Relaxed surfaces of MgNb3O6 (P6322)

Miller indices refer to the conventional cell with roughly a = 5.0 Å, c = 10.2 Å. A slab's termination, or an adsorbate's site, needn't be the most stable one. Unless it was free, the lattice is the bulk crystal's, which may come from another functional.

A (10-11) slab (6 Mg, 18 Nb and 36 O atoms), relaxed in r2SCAN with the first 22 atoms held:
60
Lattice="5.0747 0 0 2.5374 11.4446 0 0 0 26.7243" pbc="T T F"
Nb 0.827 2.053 11.219
O 3.36 6.322 11.448
O 4.157 3.229 11.657
Nb 1.71 7.519 11.835
O 1.74 0.324 12.111
Mg 2.537 4.505 12.203
O 3.455 8.659 12.36
Nb 3.421 1.503 12.541
O 5.993 5.792 12.722
Mg 5.075 9.946 12.879
O 1.74 2.682 12.972
Nb 4.248 6.932 13.247
O 6.694 11.222 13.426
O 5.897 8.129 13.635
Nb 0.827 0.953 13.864
O 3.334 5.245 14.038
O 4.252 2.072 14.44
Nb 1.654 6.382 14.57
O 4.252 10.691 14.7
O 3.334 7.518 15.103
Nb 3.364 0.366 15.276
O 5.897 4.634 15.506
O 1.088 4.622 7.439
O 5.793 7.74 7.45
Nb 4.551 9.114 7.861
O 4.331 1.877 8.146
Mg 5.026 6.003 8.306
O 6.025 10.265 8.257
Nb 5.712 3.233 8.552
O 3.468 7.472 8.582
Mg 4.907 0.145 9.007
O 4.202 4.31 9.101
Nb 6.809 8.518 9.151
O 1.621 1.51 9.259
O 3.361 9.821 9.335
Nb 3.371 2.588 9.858
O 5.902 6.874 9.987
O 1.705 3.778 10.298
Nb 4.226 8.024 10.556
O 4.231 0.885 10.705
O 5.898 9.207 10.973
O 1.612 1.559 15.735
Nb 4.211 5.836 15.879
Mg 5.041 2.808 16.209
O 6.791 10.06 16.175
O 5.991 6.977 16.429
Nb 3.416 11.27 16.556
O 3.434 4.105 16.932
Mg 2.531 8.277 16.888
O 4.276 0.997 17.072
Nb 1.712 5.246 17.233
O 4.139 9.533 17.546
O 3.353 6.432 17.779
Nb 5.958 10.733 17.907
O 5.748 3.588 17.977
O 1.776 0.309 18.628
Nb 4.472 4.889 18.573
O 6.869 9.066 18.7
O 5.932 5.9 19.019
Nb 3.2 10.28 19.199
